Relaxed point defects in NiSi (P213)

Each is one defect in a periodic cell, named by the atoms that it adds and removes. Nearby atoms may have rearranged, and its site needn't be the most stable one. Unless it was free, the lattice is the bulk crystal's, which may come from another functional.

One Ni vacancy (Ni35Si36), relaxed in r2SCAN:
71
Lattice="0 -4.4643 -8.9286 -8.9286 0 4.4643 -4.4643 8.9286 0" pbc="T T T"
Si -2.631 -2.678 -7.146
Ni -4.938 2.704 -7.141
Si -4.887 -4.044 -6.264
Si -4.904 0.43 -6.272
Si -4.865 4.936 -6.337
Ni -7.167 -0.463 -6.237
Ni -2.689 -0.453 -6.245
Ni -7.154 4.003 -6.244
Ni -6.229 -2.706 -4.919
Ni -1.775 -2.696 -4.923
Si -8.463 -1.871 -4.86
Si -4.025 -1.806 -4.891
Ni -10.711 1.777 -4.931
Ni -6.24 1.795 -4.924
Si -8.51 2.673 -4.895
Si -4.036 2.672 -4.89
Si -10.728 -0.419 -4.038
Si -6.248 -0.423 -4.042
Si -1.795 -0.425 -4.025
Ni -8.459 0.456 -4.019
Ni -4.007 0.455 -4.019
Si -6.256 4.04 -4.043
Si -10.799 4.066 -4.002
Ni -8.476 4.911 -3.996
Ni -4.022 4.929 -4.016
Si -7.22 -2.753 -2.758
Ni -9.383 -1.758 -2.701
Ni -4.94 -1.792 -2.682
Si -11.615 1.836 -2.689
Si -7.127 1.797 -2.664
Si -2.665 1.796 -2.672
Ni -9.383 2.696 -2.7
Ni -4.918 2.69 -2.681
Si -7.132 6.266 -2.661
Ni -4.926 7.153 -2.685
Ni -7.139 -0.469 -1.789
Ni -2.704 -0.454 -1.785
Si -9.349 0.44 -1.805
Si -4.9 0.427 -1.798
Ni -11.635 4.017 -1.774
Ni -7.133 4.002 -1.778
Ni -2.681 4.006 -1.781
Si -9.352 4.892 -1.785
Si -4.884 4.915 -1.793
Ni -10.718 1.778 -0.479
Ni -1.759 1.787 -0.469
Ni -10.718 6.256 -0.475
Si -8.504 -1.777 -0.421
Ni -6.249 1.776 -0.444
Si -8.503 2.665 -0.44
Si -4.028 2.657 -0.431
Ni -6.255 6.226 -0.45
Si -8.493 7.132 -0.427
Si -4.052 7.19 -0.4
Si -6.272 -0.436 0.434
Si -10.733 4.045 0.424
Si -6.262 4.03 0.443
Ni -4.009 4.917 0.446
Si -6.201 8.527 0.416
Ni -4.006 0.444 0.455
Ni -8.487 0.469 0.464
Ni -8.479 4.918 0.459
Si -7.144 1.777 1.836
Ni -9.395 2.686 1.76
Ni -4.919 2.673 1.78
Si -11.599 6.26 1.792
Si -7.136 6.262 1.8
Ni -9.391 7.143 1.784
Si -9.332 0.422 2.731
Si -9.359 4.882 2.676
Ni -11.612 8.456 2.704

One Si vacancy (Ni36Si35), relaxed in r2SCAN:
71
Lattice="0 -4.4643 -8.9286 -8.9286 0 4.4643 -4.4643 8.9286 0" pbc="T T T"
Si -2.676 -2.676 -7.13
Ni -4.92 2.679 -7.14
Si -4.881 -4.049 -6.273
Ni -7.165 -0.441 -6.255
Si -4.913 0.424 -6.25
Si -4.802 4.97 -6.309
Ni -2.699 -0.457 -6.242
Ni -7.109 4.014 -6.245
Ni -6.216 -2.7 -4.993
Ni -1.801 -2.702 -4.918
Si -4.049 -1.797 -4.887
Ni -6.256 1.735 -4.878
Ni -10.711 1.818 -4.901
Si -4.055 2.646 -4.885
Si -8.495 2.678 -4.886
Si -8.419 -1.842 -4.808
Ni -8.499 -4.036 -4.044
Si -6.311 -0.542 -3.969
Si -10.738 -0.415 -4.048
Si -1.787 -0.448 -4.044
Ni -8.472 0.437 -3.999
Ni -4.006 0.451 -4.007
Si -6.255 4.031 -4.04
Ni -8.49 4.921 -4.01
Ni -3.998 4.915 -4.02
Si -10.773 4.122 -3.946
Ni -9.47 -1.759 -2.703
Ni -4.85 -1.752 -2.673
Si -11.596 1.786 -2.669
Si -7.137 1.8 -2.651
Si -2.657 1.796 -2.663
Ni -9.381 2.658 -2.696
Ni -4.922 2.686 -2.675
Si -7.129 6.268 -2.674
Ni -4.894 7.142 -2.737
Ni -2.67 -0.454 -1.779
Si -9.35 0.41 -1.793
Si -4.909 0.422 -1.803
Ni -7.19 4.039 -1.794
Ni -2.685 4.017 -1.787
Si -4.903 4.905 -1.814
Si -9.469 4.95 -1.843
Ni -7.137 -0.388 -1.739
Ni -11.628 3.923 -1.741
Si -8.442 -1.852 -0.545
Ni -1.779 1.781 -0.46
Ni -6.242 6.241 -0.466
Ni -10.702 1.762 -0.448
Ni -6.246 1.798 -0.448
Si -8.511 2.682 -0.442
Si -4.028 2.663 -0.437
Ni -10.674 6.254 -0.375
Si -8.499 7.123 -0.443
Si -4.034 7.138 -0.442
Si -6.261 -0.441 0.432
Ni -4.011 0.443 0.439
Si -10.714 4.035 0.427
Si -6.282 4.036 0.424
Ni -4.032 4.92 0.447
Si -6.252 8.492 0.431
Ni -8.472 0.46 0.453
Ni -8.477 4.923 0.46
Si -7.136 1.805 1.797
Ni -9.368 2.683 1.806
Ni -4.92 2.689 1.765
Si -11.586 6.271 1.804
Si -7.117 6.264 1.807
Ni -9.363 7.141 1.8
Si -9.357 0.425 2.659
Si -9.363 4.889 2.693
Ni -11.606 8.476 2.684
